Relaxed structures from a DFT study of a Si vacancy near the interface of SiO2 on Si(001) (model 3)

They can include metastable forms and reference structures, such as a clean host or a free molecule. Learned potentials proposed many of the starting structures, and made any amorphous part.

A periodic cell (H12O138Si265), relaxed in HSE06:
415
Lattice="10.8886 10.8886 0 -10.8886 10.8886 0 0.5359 0.1607 30.0152" pbc="T T T"
O -8.088 8.133 0.182
O 2.837 8.23 0.21
H 1.825 13.368 0.162
O -2.507 2.716 0.274
O -2.567 13.539 0.328
Si -6.967 9.26 0.633
Si 4.414 14.97 0.641
Si 1.657 7.209 0.741
Si 3.975 9.329 0.685
Si -9.592 12.139 0.726
Si -6.503 15.047 0.668
Si 1.669 17.922 0.668
Si -3.357 7.408 0.825
Si 7.309 12.459 0.779
Si -3.39 18.211 0.806
Si -1.718 19.96 0.756
Si -1.399 3.78 0.871
Si -1.678 9.164 0.891
Si 1.319 12.187 0.873
Si -3.663 12.426 0.852
Si -1.436 14.521 1.017
Si 2.824 5.468 1.908
Si -5.33 8.144 1.925
Si 2.803 16.208 1.887
Si -2.479 5.553 2.006
Si 5.629 8.197 1.965
Si -8.066 10.875 1.982
Si 5.758 13.685 2.047
Si -2.543 16.346 2.039
Si 0.099 19.056 2
Si 8.345 10.832 2.097
Si 2.911 10.944 2.064
Si -5.257 13.656 2.076
Si 0.099 2.617 2.197
Si 0.172 8.438 2.22
Si -2.641 10.835 2.233
Si -0.042 13.209 2.471
Si 1.494 4.119 3.35
Si 4.247 6.799 3.288
Si -6.702 12.266 3.336
Si 4.355 12.301 3.325
Si 1.47 14.847 3.349
Si 4.209 17.593 3.265
Si -3.847 4.194 3.403
Si -1.14 6.874 3.429
Si -9.434 9.536 3.365
Si -4.159 9.529 3.406
Si 6.897 9.555 3.417
Si -3.924 15.005 3.426
Si -1.149 17.635 3.411
Si 9.668 12.151 3.519
Si 1.581 9.898 3.702
Si -1.337 11.787 3.935
Si 2.845 18.998 4.639
Si -5.311 5.459 4.72
Si -2.663 8.213 4.677
Si 2.918 8.211 4.692
Si -8.047 13.637 4.708
Si 2.924 13.567 4.681
Si 0.175 16.245 4.746
Si -5.325 16.355 4.745
Si -2.575 19.031 4.704
Si -2.554 2.746 4.755
Si 0.18 5.48 4.76
Si -5.416 10.922 4.782
Si 5.604 10.926 4.777
Si -2.651 13.55 4.807
Si 0.158 21.723 4.826
Si 1.59 11.924 5.739
Si -1.364 9.852 5.784
Si -1.188 4.101 6.096
Si 4.168 4.133 6.082
Si -3.97 6.84 6.083
Si 1.518 6.899 6.058
Si -6.754 9.499 6.067
Si 4.293 9.492 6.101
Si -9.393 12.268 6.098
Si 6.971 12.284 6.111
Si -1.201 14.874 6.082
Si 4.24 14.957 6.07
Si 1.521 17.65 6.059
Si -3.912 17.672 6.087
Si -1.236 20.367 6.117
Si -4.091 12.306 6.152
Si 0.084 8.39 7.208
Si 0.187 13.371 7.245
Si -2.58 5.475 7.405
Si 2.833 5.513 7.447
Si -5.363 8.172 7.432
Si -8.073 10.877 7.445
Si -2.684 10.92 7.419
Si 2.892 10.859 7.383
Si 5.606 13.638 7.443
Si -2.557 16.271 7.42
Si 2.866 16.295 7.429
Si 0.142 18.998 7.427
Si 0.141 2.732 7.465
Si 5.636 8.147 7.461
Si 8.319 10.891 7.456
Si -5.404 13.675 7.482
Si -1.214 6.929 8.647
Si 1.471 9.552 8.723
Si 4.221 12.262 8.738
Si 1.497 14.83 8.672
Si 1.497 4.114 8.792
Si 4.232 6.824 8.816
Si -4.011 9.542 8.784
Si 6.952 9.539 8.813
Si -1.238 12.219 8.752
Si -6.731 12.267 8.789
Si 9.665 12.255 8.825
Si -3.953 14.974 8.801
Si 6.967 15.003 8.793
Si -1.21 17.635 8.774
Si 4.2 17.679 8.808
Si 1.46 20.393 8.791
Si 0.118 5.518 10.063
Si -2.609 8.169 10.076
Si 2.821 8.198 10.123
Si -5.361 10.937 10.134
Si 0.124 10.873 10.126
Si 5.552 10.923 10.123
Si -2.589 13.6 10.144
Si 2.874 13.588 10.122
Si 0.152 16.225 10.07
Si -2.576 19.016 10.111
Si 2.844 2.744 10.164
Si 8.293 13.63 10.172
Si -5.291 16.341 10.165
Si 5.596 16.338 10.153
Si 2.83 19.053 10.157
Si 0.127 21.757 10.166
Si -1.215 4.145 11.473
Si -3.927 6.82 11.493
Si 1.494 6.791 11.478
Si -1.265 9.498 11.452
Si -6.713 9.581 11.493
Si 4.175 9.592 11.478
Si -9.385 12.245 11.498
Si 1.51 12.23 11.471
Si -4.008 12.279 11.512
Si 6.876 12.287 11.516
Si -6.646 14.974 11.515
Si -1.216 14.958 11.5
Si 4.238 14.961 11.493
Si 1.492 17.607 11.459
Si -3.927 17.7 11.513
Si -1.258 20.371 11.477
Si 0.153 2.74 12.8
Si 0.066 8.098 12.802
Si -5.316 8.222 12.78
Si 5.563 8.223 12.777
Si -2.674 10.835 12.778
Si 8.211 10.835 12.78
Si 0.166 13.584 12.818
Si 0.076 18.947 12.791
Si -2.576 5.462 12.882
Si 2.901 5.457 12.854
Si -8.047 10.922 12.919
Si 2.841 10.921 12.912
Si -2.567 16.329 12.883
Si 2.907 16.321 12.856
Si -5.327 13.657 12.958
Si 5.551 13.655 12.955
Si -1.289 12.196 14.032
Si 9.594 12.22 14.014
Si 1.43 9.441 14.103
Si 1.429 20.314 14.09
Si 1.554 4.057 14.18
Si 4.271 6.893 14.171
Si -4.011 9.522 14.222
Si 6.87 9.523 14.219
Si 1.555 14.929 14.186
Si 4.273 17.773 14.164
Si -1.237 6.798 14.292
Si 4.186 12.292 14.349
Si -3.924 15.045 14.309
Si 6.957 15.051 14.298
Si -1.236 17.671 14.293
Si -6.695 12.291 14.35
Si 10.869 10.756 15.336
Si -0.013 10.752 15.363
Si 0.208 5.392 15.538
Si 2.813 8.176 15.498
Si -2.513 13.556 15.487
Si 8.365 13.562 15.479
Si 0.212 16.271 15.541
Si 2.813 19.059 15.489
Si -5.132 5.761 15.62
Si 5.757 5.762 15.623
Si -2.651 8.184 15.617
Si 8.232 8.177 15.607
Si -5.313 10.897 15.649
Si 5.569 10.897 15.648
Si 3.026 2.971 15.718
Si 3.027 13.855 15.728
O 1.036 0.862 16.096
O 1.041 11.766 16.1
Si -0.794 3.653 16.721
Si -0.79 14.539 16.735
Si 4.205 4.627 16.829
Si 1.777 6.558 16.849
Si 9.379 9.752 16.845
Si 4.207 15.514 16.829
Si 1.78 17.443 16.847
Si -6.885 9.62 16.865
Si 4.003 9.625 16.876
Si -1.506 9.752 16.867
Si -3.629 12.043 16.889
Si 7.255 12.045 16.881
Si 0.798 2.015 17.208
O 2.313 2.609 17.204
Si -3.99 7.123 17.244
Si 6.897 7.127 17.247
Si 0.805 12.907 17.223
O 2.321 13.499 17.219
O 3 5.605 17.383
O -2.55 10.911 17.395
O 8.337 10.911 17.379
O 3.003 16.494 17.383
H -7.8 10.557 17.572
H 3.088 10.563 17.582
H -1.21 4.051 18.077
O -5.883 14.895 18.102
H -1.213 14.944 18.087
O 5.01 14.897 18.102
O 1.047 7.195 18.155
O -0.91 8.986 18.189
O -4.14 12.901 18.18
O 6.749 12.898 18.178
O 1.048 18.083 18.151
O -0.904 19.879 18.164
Si -5.523 8.528 18.378
Si 5.374 8.539 18.386
O 0.28 1.281 18.551
O 0.292 12.152 18.556
O -3.347 4.455 18.896
O -1.347 6.445 18.948
Si -0.284 7.677 18.918
Si -4.595 14.296 18.857
Si 6.298 14.294 18.855
O -3.355 15.349 18.902
O -1.35 17.341 18.939
Si -0.285 18.572 18.906
Si -2.916 6.016 19.133
Si -2.917 16.909 19.137
O -4.915 9.811 19.225
O 5.984 9.822 19.234
O -6.114 7.511 19.534
O 4.79 7.52 19.545
Si 0.017 1.262 20.139
Si 0.021 12.139 20.143
O 0.162 8.137 20.402
O -5.074 14.004 20.355
O 5.82 14.008 20.354
O 0.152 19.036 20.39
O -1.564 12.073 20.517
O 9.323 12.089 20.525
O 0.661 2.61 20.715
O -3.172 6.293 20.728
Si -5.241 10.393 20.707
Si 5.654 10.407 20.714
O -10.201 10.785 20.711
O 0.693 10.778 20.726
O -6.226 11.667 20.741
O 4.66 11.676 20.74
O 0.659 13.493 20.712
O -3.159 17.185 20.736
O -7.642 13.827 21.042
O 3.246 13.843 21.027
Si -6.315 7.661 21.14
Si 4.589 7.673 21.152
Si -6.175 13.212 21.222
Si 4.711 13.223 21.217
O -3.852 10.878 21.345
Si 0.038 20.332 21.348
O 1.609 4.962 21.433
Si 0.043 9.434 21.358
O 7.037 10.902 21.36
O 1.588 15.847 21.448
O 3.07 7.252 21.501
O -5.972 9.2 21.531
O 4.927 9.213 21.54
O 3.057 18.127 21.493
Si 1.783 3.343 21.602
O -1.538 9.697 21.605
O 9.348 9.709 21.603
Si -2.298 11.123 21.617
Si 8.594 11.139 21.628
Si 1.781 14.228 21.598
O -5.347 6.703 21.998
O 5.561 6.719 22.011
Si -3.863 6.102 22.188
Si -3.852 16.985 22.195
Si 2.348 6.076 22.341
Si 2.336 16.962 22.348
O -3.931 15.427 22.642
O -3.93 4.549 22.657
O -5.658 13.373 22.749
O 5.22 13.387 22.745
O 0.779 20.059 22.746
O 0.776 9.161 22.759
O 1.522 2.833 23.108
O 3.481 5.252 23.147
O -2.151 11.799 23.067
O 8.754 11.805 23.082
O 1.535 13.698 23.099
O 3.462 16.132 23.159
O 1.351 6.711 23.433
O -3.129 6.927 23.378
O 1.356 17.616 23.444
O -3.115 17.775 23.406
Si -4.691 14.356 23.599
Si 6.188 14.362 23.602
H 1.944 14.137 23.847
H 1.949 3.259 23.855
Si 0.676 18.989 23.946
Si 0.676 8.082 23.951
O -0.85 7.768 24.295
O -0.85 18.671 24.281
O -3.666 13.434 24.436
O 7.204 13.429 24.435
Si -2.796 12.074 24.511
Si 8.115 12.097 24.527
Si 3.934 5.116 24.68
Si -2.285 7.222 24.728
O -5.573 15.181 24.677
O 5.3 15.18 24.681
Si 3.912 15.991 24.692
Si -2.259 18.09 24.746
O -3.717 10.802 24.951
O 7.236 10.805 24.995
O 4.126 6.571 25.333
O 1.398 8.659 25.254
O 4.091 17.447 25.348
O 1.378 19.584 25.253
O 2.732 4.273 25.374
O 2.717 15.135 25.388
O -1.563 12.298 25.53
O 9.348 12.394 25.528
O -2.121 5.842 25.576
O -2.041 16.725 25.607
O 7.958 8.34 25.691
O -2.946 8.37 25.673
O -5.456 8.83 25.777
O 5.456 8.842 25.769
H -8.017 10.62 25.92
H 2.858 10.609 25.924
Si 6.911 9.546 25.969
Si -4.012 9.559 25.955
O 0.775 13.53 26.168
O 0.745 2.794 26.262
Si 4.566 7.658 26.445
Si 2.158 9.433 26.449
Si -8.736 9.456 26.448
Si -6.352 7.651 26.453
Si -0.739 2.275 26.693
Si 2.038 3.655 26.695
Si -0.719 13.084 26.651
Si 2.038 14.408 26.661
O -1.524 14.452 27.004
O -1.563 3.63 27.058
Si -1.906 5.219 27.055
O -7.668 8.376 27.056
O 3.247 8.37 27.056
Si -1.895 16.031 27.064
O 3.161 13.468 27.336
O -7.778 13.55 27.379
O 5.326 15.029 27.443
O 6.949 10.145 27.481
O -3.967 10.201 27.451
O -5.599 15.039 27.461
O -5.516 6.826 27.577
O 5.408 6.833 27.567
O 1.084 9.912 27.562
O 1.097 20.857 27.565
O 1.691 4.889 27.682
O 5.421 12.319 27.746
O 1.591 15.531 27.717
O -0.689 6.043 27.773
O -3.296 16.218 27.83
O -3.284 5.418 27.867
O -0.522 12.046 27.882
O 10.34 12.067 27.879
O -5.525 12.348 27.854
O -0.722 16.777 27.912
Si 4.607 13.686 28.019
Si -6.335 13.727 28.074
Si -4.867 16.331 28.13
Si 6.02 16.335 28.131
Si 6.188 11.118 28.527
Si 0.226 10.797 28.61
Si 11.012 10.759 28.584
Si -4.747 11.1 28.551
Si 0.601 5.59 28.654
Si 0.58 16.265 28.732
O 9.927 9.709 29.191
O -5.812 10.145 29.313
H -3.064 7.341 29.397
O -0.842 9.832 29.357
O 5.126 10.233 29.375
O 1.386 17.499 29.383
H -3.147 18.123 29.393
O 1.302 6.804 29.476
O 7.261 11.833 29.491
O -3.688 11.737 29.588
O 4.446 13.967 29.604
O -6.528 14.064 29.645
H 2.388 2.309 29.732
O 0.076 4.452 29.659
O 5.754 16.238 29.731
O -5.113 16.256 29.737
O 1.198 11.358 29.763
O -9.976 11.226 29.911
O 0.117 15.2 29.858

A periodic cell (H12O138Si265, charge -1, net moment 1 μB), relaxed in HSE06:
415
Lattice="10.8886 10.8886 0 -10.8886 10.8886 0 0.5359 0.1607 30.0152" pbc="T T T"
O -8.068 8.148 0.196
O 2.791 8.176 0.178
O -2.588 2.683 0.283
O -2.57 13.563 0.294
Si 1.663 7.055 0.628
Si -6.939 9.271 0.65
Si 3.873 9.327 0.66
Si -9.583 12.15 0.728
H 1.518 13.511 0.661
Si 4.307 14.94 0.662
Si -6.442 14.968 0.678
Si 1.664 17.953 0.666
Si -3.398 7.371 0.785
Si -1.724 9.136 0.828
Si 7.228 12.431 0.801
Si -3.452 18.298 0.787
Si -1.742 19.995 0.769
Si -1.464 3.746 0.86
Si -3.537 12.353 0.89
Si -1.484 14.597 0.989
Si 1.019 12.209 1.17
Si 2.858 5.391 1.874
Si 2.755 16.241 1.918
Si -2.573 5.492 1.988
Si 0.101 8.148 1.992
Si -5.286 8.177 1.951
Si 5.555 8.234 1.964
Si -8.034 10.903 1.981
Si -2.582 16.441 1.976
Si 0.093 19.1 1.992
Si 8.302 10.841 2.123
Si 2.749 10.889 2.061
Si -5.154 13.617 2.087
Si 5.623 13.614 2.064
Si 0.061 2.597 2.184
Si -2.321 10.872 2.307
Si -0.45 13.336 2.744
Si 1.509 4.066 3.326
Si 4.234 6.761 3.278
Si -6.628 12.257 3.336
Si 4.218 17.62 3.264
Si -3.939 4.136 3.387
Si -1.176 6.752 3.394
Si 1.417 9.505 3.405
Si -9.417 9.568 3.356
Si -3.973 9.568 3.355
Si 6.834 9.573 3.428
Si 4.182 12.254 3.364
Si 1.351 14.909 3.361
Si -3.872 15.072 3.398
Si -1.174 17.686 3.393
Si 9.641 12.15 3.531
Si -0.045 10.937 4.543
Si -2.272 13.694 4.483
Si -7.991 8.173 4.633
Si 0.177 5.406 4.74
Si -2.613 8.146 4.684
Si 2.853 8.125 4.665
Si -5.265 10.927 4.726
Si -8.005 13.611 4.691
Si 2.8 13.618 4.707
Si 5.548 16.336 4.727
Si -5.307 16.36 4.725
Si -2.606 19.065 4.699
Si -2.607 2.729 4.753
Si -10.728 10.846 4.823
Si 5.518 10.928 4.782
Si 0.198 16.38 4.774
Si -3.744 12.303 5.897
Si -6.648 9.54 6.036
Si -1.228 9.524 6.009
Si 1.4 12.202 5.983
Si -1.204 4.058 6.089
Si -3.954 6.8 6.069
Si 1.538 6.778 6.071
Si 4.164 9.511 6.068
Si -9.363 12.26 6.088
Si 6.913 12.277 6.111
Si -6.64 14.97 6.059
Si -1.176 15.012 6.083
Si 4.189 14.967 6.065
Si -3.953 17.721 6.084
Si 1.565 17.748 6.074
Si -1.247 20.389 6.112
Si -5.179 13.617 7.317
Si -2.582 5.432 7.415
Si 2.891 5.431 7.443
Si -5.308 8.18 7.42
Si 0.14 8.161 7.374
Si 5.56 8.189 7.435
Si -8.003 10.885 7.416
Si -2.555 10.898 7.382
Si 2.789 10.891 7.386
Si 8.292 10.9 7.448
Si 0.15 13.599 7.417
Si 5.555 13.635 7.444
Si -2.576 16.342 7.417
Si 2.875 16.351 7.443
Si 0.156 19.052 7.435
Si 0.151 2.707 7.456
Si -1.205 6.797 8.745
Si -6.591 12.272 8.689
Si 4.177 12.251 8.74
Si 1.524 4.071 8.789
Si 4.23 6.812 8.81
Si 1.472 9.516 8.764
Si 6.916 9.549 8.797
Si -3.946 9.565 8.754
Si 9.663 12.246 8.818
Si -1.22 12.25 8.786
Si -3.918 14.977 8.773
Si 1.511 14.96 8.773
Si 6.948 14.977 8.792
Si -1.199 17.679 8.774
Si 4.237 17.712 8.807
Si 1.505 20.428 8.782
Si 0.15 5.434 10.121
Si -2.582 8.161 10.076
Si 2.84 8.183 10.147
Si -5.312 10.933 10.114
Si 0.136 10.876 10.142
Si 5.536 10.935 10.125
Si -7.956 13.604 10.102
Si 2.878 13.614 10.141
Si -5.274 16.331 10.142
Si 0.151 16.308 10.132
Si -2.586 19.041 10.098
Si -2.582 13.613 10.16
Si 8.293 13.619 10.174
Si 5.61 16.345 10.155
Si 2.854 19.074 10.157
Si 0.15 21.767 10.157
Si -1.203 4.097 11.507
Si -3.909 6.825 11.494
Si 1.506 6.774 11.494
Si -1.253 9.498 11.459
Si 9.64 9.495 11.465
Si -6.68 9.595 11.483
Si 4.19 9.585 11.491
Si -9.329 12.246 11.464
Si 1.524 12.237 11.482
Si -3.995 12.286 11.518
Si 6.875 12.284 11.52
Si -6.626 14.971 11.501
Si -1.204 14.973 11.514
Si 4.253 14.973 11.505
Si -3.913 17.696 11.499
Si 1.511 17.659 11.495
Si 0.196 2.713 12.802
Si 0.078 8.096 12.808
Si -5.298 8.225 12.781
Si 5.583 8.216 12.778
Si -2.661 10.838 12.784
Si 8.225 10.84 12.777
Si 0.178 13.591 12.826
Si 0.081 18.978 12.809
Si 2.922 5.445 12.856
Si -2.558 5.46 12.885
Si -8.021 10.926 12.912
Si 2.854 10.923 12.919
Si -2.558 16.337 12.89
Si 2.92 16.333 12.865
Si -5.316 13.661 12.96
Si 5.564 13.663 12.964
Si -1.275 12.198 14.039
Si 9.623 12.207 14.014
Si 1.441 9.442 14.107
Si 1.446 20.334 14.096
Si 1.572 4.052 14.186
Si 4.287 6.888 14.172
Si -3.997 9.524 14.226
Si 6.89 9.52 14.217
Si 1.569 14.934 14.193
Si 4.29 17.78 14.169
Si -1.225 6.797 14.299
Si -3.913 15.047 14.313
Si 6.974 15.055 14.304
Si -1.223 17.678 14.299
Si -6.682 12.298 14.353
Si 4.2 12.295 14.355
Si -0.001 10.751 15.371
Si 10.889 10.757 15.353
Si 0.225 5.392 15.54
Si 2.824 8.172 15.496
Si -2.501 13.558 15.493
Si 8.392 13.562 15.472
Si 0.222 16.272 15.548
Si 2.824 19.063 15.487
Si -5.119 5.763 15.627
Si 5.77 5.761 15.628
Si -2.639 8.185 15.625
Si 8.247 8.181 15.616
Si -5.3 10.9 15.65
Si 5.588 10.896 15.643
Si 3.041 2.973 15.728
Si 3.037 13.856 15.737
O 1.046 0.873 16.114
O 1.053 11.76 16.116
Si -0.78 3.658 16.726
Si -0.778 14.538 16.742
Si 4.217 4.631 16.835
Si 4.217 15.519 16.834
Si 1.791 17.449 16.848
Si 1.789 6.559 16.855
Si -6.878 9.627 16.86
Si 4.019 9.621 16.868
Si -1.494 9.751 16.876
Si 9.393 9.754 16.853
Si -3.617 12.044 16.892
Si 7.274 12.047 16.872
Si 0.813 2.027 17.223
O 2.33 2.615 17.218
Si 6.911 7.125 17.249
Si 0.816 12.903 17.236
O 2.33 13.498 17.23
Si -3.985 7.13 17.252
O 3.013 5.609 17.392
O -2.54 10.91 17.404
O 8.353 10.917 17.386
O 3.014 16.5 17.387
H -7.792 10.562 17.572
H 3.107 10.558 17.579
H -1.206 4.06 18.078
O -5.869 14.902 18.11
H -1.2 14.942 18.095
O 5.017 14.905 18.113
O 1.055 7.195 18.163
O -0.899 8.989 18.202
O -4.128 12.903 18.184
O 6.759 12.906 18.163
O 1.061 18.093 18.153
O -0.896 19.884 18.178
Si -5.525 8.537 18.377
Si 5.378 8.529 18.382
O 0.299 1.292 18.567
O 0.305 12.146 18.571
O -3.338 4.457 18.898
Si -0.274 7.678 18.929
Si -4.581 14.299 18.86
Si 6.308 14.296 18.852
O -3.339 15.35 18.909
O -1.332 17.344 18.949
Si -0.27 18.578 18.913
O -1.341 6.448 18.958
Si -2.912 6.02 19.135
Si -2.902 16.912 19.136
O -4.932 9.826 19.229
O 5.985 9.814 19.229
O -6.125 7.523 19.532
O 4.787 7.516 19.544
Si 0.026 1.276 20.152
Si 0.025 12.129 20.157
O 0.171 8.13 20.418
O -5.063 14.003 20.357
O 5.836 13.994 20.351
O 0.176 19.047 20.394
O -1.563 12.067 20.525
O 9.33 12.094 20.528
O 0.656 2.633 20.728
O -3.174 6.292 20.731
Si -5.258 10.405 20.71
Si 5.656 10.399 20.707
O -10.19 10.802 20.731
O 0.687 10.767 20.749
O 4.663 11.669 20.738
O 0.665 13.481 20.728
O -3.149 17.192 20.734
O -6.243 11.683 20.755
O 3.257 13.84 21.014
O -7.643 13.869 21.015
Si -6.325 7.669 21.138
Si 4.592 7.668 21.15
Si -6.185 13.235 21.218
Si 4.72 13.217 21.211
O -3.864 10.887 21.342
O 7.043 10.893 21.343
Si 0.031 9.423 21.378
O 1.598 15.836 21.45
Si 0.053 20.341 21.354
O 1.585 4.98 21.499
O 3.076 7.246 21.51
O -5.986 9.208 21.532
O 4.93 9.208 21.538
O 3.049 18.129 21.495
Si 1.786 3.358 21.613
O -1.556 9.682 21.592
O 9.359 9.709 21.597
Si -2.307 11.113 21.616
Si 8.597 11.134 21.62
Si 1.795 14.219 21.6
O -5.355 6.706 21.987
O 5.568 6.715 22.006
Si -3.874 6.103 22.186
Si -3.841 16.991 22.192
Si 2.362 6.09 22.385
Si 2.334 16.96 22.35
O -3.913 15.431 22.639
O -3.94 4.551 22.659
O -5.686 13.41 22.747
O 5.222 13.382 22.741
O 0.738 9.159 22.796
O 0.787 20.064 22.754
O 1.562 2.797 23.105
O -2.158 11.769 23.073
O 8.737 11.794 23.077
O 1.569 13.684 23.101
O 3.501 5.247 23.162
O 3.464 16.144 23.167
O -3.149 6.934 23.373
O 1.333 17.606 23.43
O -3.102 17.794 23.393
O 1.429 6.76 23.513
Si -4.689 14.367 23.593
Si 6.186 14.357 23.604
H 1.998 3.211 23.855
H 1.967 14.129 23.853
Si 0.682 18.989 23.95
Si 0.665 8.095 24.006
O -0.847 7.68 24.296
O -0.847 18.7 24.299
O -3.684 13.415 24.414
O 7.207 13.423 24.433
Si -2.816 12.057 24.51
Si 8.084 12.067 24.519
Si 3.935 5.084 24.698
Si -2.302 7.194 24.73
O -5.541 15.205 24.684
O 5.296 15.168 24.685
Si 3.909 15.982 24.701
Si -2.261 18.11 24.743
O -3.733 10.787 24.963
O 7.17 10.789 24.959
O 1.42 19.558 25.247
O 2.761 4.165 25.344
O 1.29 8.732 25.336
O 4.06 6.529 25.385
O 2.707 15.123 25.376
O 4.093 17.43 25.369
O -1.589 12.306 25.524
O 9.319 12.307 25.531
O -2.197 5.802 25.565
O -2.048 16.743 25.594
O -2.924 8.364 25.669
O 7.941 8.356 25.681
O -5.436 8.798 25.814
O 5.428 8.796 25.76
H -7.993 10.592 25.948
H 2.87 10.615 25.894
Si -3.997 9.541 25.976
Si 6.865 9.537 25.955
O 0.72 13.571 26.14
O 0.777 2.638 26.181
Si -6.337 7.62 26.486
Si 4.524 7.639 26.468
Si -8.718 9.425 26.462
Si 2.147 9.487 26.489
Si 2.052 3.515 26.646
Si -0.76 13.109 26.644
Si 1.995 14.419 26.648
Si -0.724 2.204 26.653
O -1.521 3.582 26.984
Si -1.937 5.152 27.027
O -1.57 14.473 26.99
O -7.655 8.347 27.082
O 3.216 8.386 27.058
Si -1.911 16.057 27.057
O 3.077 13.436 27.323
O -7.737 13.463 27.364
O -3.923 10.172 27.471
O 6.892 10.163 27.453
O -5.605 15.024 27.458
O 5.241 14.988 27.466
O 1.615 4.722 27.611
O -5.501 6.777 27.596
O 5.357 6.819 27.598
O 1.087 20.818 27.553
O -0.717 5.985 27.724
O 1.185 10.054 27.664
O 1.579 15.562 27.694
O -5.444 12.331 27.847
O 5.339 12.312 27.801
O -3.316 16.26 27.811
O -3.313 5.283 27.86
O 10.352 12.046 27.878
O -0.562 12.075 27.869
O -0.731 16.801 27.894
Si -6.297 13.683 28.069
Si 4.496 13.663 28.055
Si -4.884 16.319 28.137
Si 5.993 16.264 28.15
Si 6.124 11.095 28.534
Si 0.571 5.479 28.582
Si 11.033 10.745 28.584
Si -4.687 11.084 28.578
Si 0.192 10.869 28.657
Si 0.574 16.296 28.721
O 9.927 9.734 29.205
O 1.393 6.66 29.311
O -0.856 9.811 29.293
O -5.78 10.146 29.321
O 5.065 10.176 29.339
H -3.141 7.261 29.37
H 7.69 7.328 29.369
O 1.387 17.528 29.372
O 7.198 11.779 29.517
O 0.002 4.407 29.633
O -3.624 11.701 29.617
O -6.483 13.999 29.642
O 4.247 13.97 29.625
O -5.096 16.213 29.742
O 5.719 16.155 29.746
H 2.368 2.37 29.762
O 0.104 15.229 29.836
O -9.906 11.215 29.876
O 0.993 11.53 29.89
